Relaxed surfaces of Ir2Mn4Zn2C (P4/mmm)

Miller indices refer to the conventional cell with roughly a = 3.9 Å, c = 7.4 Å. A slab's termination, or an adsorbate's site, needn't be the most stable one. Unless it was free, the lattice is the bulk crystal's, which may come from another functional.

A (001) slab (2 C, 4 Ir, 8 Mn and 4 Zn atoms, net moment 28.6 μB), relaxed in r2SCAN with the first 9 atoms held:
18
Lattice="4.0168 0 0 0 4.0168 0 0 0 26.8472" pbc="T T F"
Mn 0 0 10.497
Zn 2.008 2.008 10.572
C 0 0 12.473
Mn 2.008 0 12.473
Mn 0 2.008 12.473
Mn 0 0 14.449
Zn 2.008 2.008 14.374
Ir 2.008 0 16.08
Ir 0 2.008 16.08
Mn 0 0 7.224
Zn 2.008 2.008 7.26
Ir 2.008 0 8.863
Ir 0 2.008 8.863
Mn 0 0 17.697
Zn 2.008 2.008 17.79
Mn 2.008 0 19.636
Mn 0 2.008 19.636
C 0 0 19.734

A (112) slab (10 C, 20 Ir, 40 Mn and 20 Zn atoms, net moment 143 μB), relaxed in r2SCAN:
90
Lattice="5.6807 0 0 0 18.3644 0 0 0 25.4777" pbc="T T F"
C 0 0.225 7.399
Mn 2.84 5.954 7.885
Mn 2.84 15.131 7.857
Zn 0 5.988 7.995
Zn 0 15.152 8.002
Mn 1.365 8.463 8.248
Mn 4.316 8.463 8.248
Mn 1.391 17.642 8.24
Mn 4.289 17.642 8.24
Mn 0 1.782 8.325
Mn 0 10.916 8.296
Zn 2.84 10.853 8.287
Zn 2.84 1.675 8.351
Ir 1.44 3.929 8.478
Ir 4.241 3.929 8.478
Ir 1.449 13.115 8.474
Ir 4.232 13.115 8.474
C 2.84 7.453 9.237
C 2.84 16.607 9.213
Mn 1.423 6.473 10.381
Mn 4.258 6.473 10.381
Mn 1.422 15.651 10.354
Mn 4.259 15.651 10.354
Ir 1.418 1.907 10.539
Ir 4.262 1.907 10.539
Mn 0 4.056 10.488
Ir 1.436 11.072 10.516
Ir 4.245 11.072 10.516
Mn 0 13.22 10.474
Zn 2.84 4.126 10.605
Zn 0 8.89 10.563
Mn 2.84 8.906 10.631
Zn 2.84 13.301 10.604
Zn 0 18.065 10.583
Mn 2.84 18.1 10.603
C 0 5.655 11.583
C 0 14.83 11.564
Ir 1.42 0.198 12.739
Ir 4.26 0.198 12.739
Zn 0 2.419 12.735
Mn 2.84 2.37 12.69
Mn 1.423 4.79 12.744
Mn 4.258 4.79 12.744
Ir 1.42 9.38 12.739
Ir 4.26 9.38 12.739
Zn 0 11.6 12.702
Mn 2.84 11.552 12.674
Mn 1.418 13.97 12.734
Mn 4.263 13.97 12.734
Zn 2.84 16.342 12.742
Mn 0 7.209 12.804
Zn 2.84 7.161 12.776
Mn 0 16.391 12.787
C 2.84 3.93 13.914
C 2.84 13.106 13.895
Mn 0 9.854 14.846
Mn 0 0.66 14.875
Zn 2.84 0.695 14.895
Zn 0 5.459 14.873
Zn 2.84 9.871 14.915
Zn 0 14.635 14.873
Ir 1.422 16.854 14.938
Ir 4.259 16.854 14.938
Mn 2.84 5.541 15.003
Ir 1.404 7.689 14.961
Ir 4.276 7.689 14.961
Mn 2.84 14.705 14.99
Mn 1.419 3.109 15.124
Mn 4.262 3.109 15.124
Mn 1.418 12.288 15.097
Mn 4.263 12.288 15.097
C 0 11.307 16.241
C 0 2.154 16.265
Ir 1.391 5.645 17.003
Ir 4.289 5.645 17.003
Ir 1.4 14.831 17
Ir 4.28 14.831 17
Zn 0 17.085 17.127
Mn 1.449 1.118 17.238
Mn 4.232 1.118 17.238
Mn 2.84 7.844 17.182
Zn 0 7.907 17.191
Mn 1.475 10.298 17.23
Mn 4.205 10.298 17.23
Mn 2.84 16.978 17.153
Zn 2.84 3.609 17.475
Zn 2.84 12.773 17.483
Mn 0 3.63 17.621
Mn 0 12.807 17.593
C 2.84 0.171 18.079

A (113) slab (6 C, 12 Ir, 24 Mn and 12 Zn atoms, net moment 86 μB), relaxed in r2SCAN with the first 21 atoms held:
54
Lattice="5.6807 0 0 2.8403 11.1647 0 0 0 24.7985" pbc="T T F"
Zn 2.84 3.433 10.297
Mn 4.26 5.745 10.831
Mn 7.101 5.745 10.831
Mn 2.84 8.106 11.421
Zn 5.681 8.058 11.364
C 5.681 4.661 11.748
Ir 4.26 10.244 11.748
Ir 7.101 10.244 11.748
Mn 2.84 1.217 12.075
Zn 5.681 1.265 12.133
Mn 1.42 3.578 12.666
Mn 4.26 3.578 12.666
Zn 2.84 5.89 13.199
Mn 5.681 5.938 13.257
C 2.84 2.494 13.583
Ir 4.26 8.076 13.583
Ir 7.101 8.076 13.583
Mn 2.84 10.214 13.91
Zn 5.681 10.262 13.968
Mn 1.42 1.41 14.501
Mn 4.26 1.41 14.501
Mn 4.242 10.188 7.225
Mn 7.119 10.188 7.225
Zn 2.84 1.32 7.625
Mn 5.681 1.375 7.622
C 5.681 9.041 8.052
Ir 1.429 3.477 8.2
Ir 4.252 3.477 8.2
Mn 2.84 5.593 8.239
Zn 5.681 5.583 8.386
Mn 4.295 7.913 8.972
Mn 7.066 7.913 8.972
Zn 2.84 10.225 9.532
Mn 5.681 10.279 9.629
C 2.84 6.836 9.846
Ir 1.431 1.22 9.886
Ir 4.249 1.22 9.886
Mn 5.681 3.359 10.258
Zn 5.681 3.75 14.921
Mn 2.84 3.792 15.02
Ir 4.254 5.94 15.427
Ir 7.107 5.94 15.427
C 5.681 0.31 15.485
Mn 5.681 7.995 15.805
Zn 2.84 8.091 15.812
Mn 4.272 10.329 16.327
Mn 7.089 10.329 16.327
Zn 2.84 1.378 16.984
Ir 1.44 3.472 17.022
Ir 4.24 3.472 17.022
C 5.681 9.323 17.046
Mn 5.681 1.429 17.124
Zn 5.681 5.507 17.499
Mn 2.84 5.599 17.58
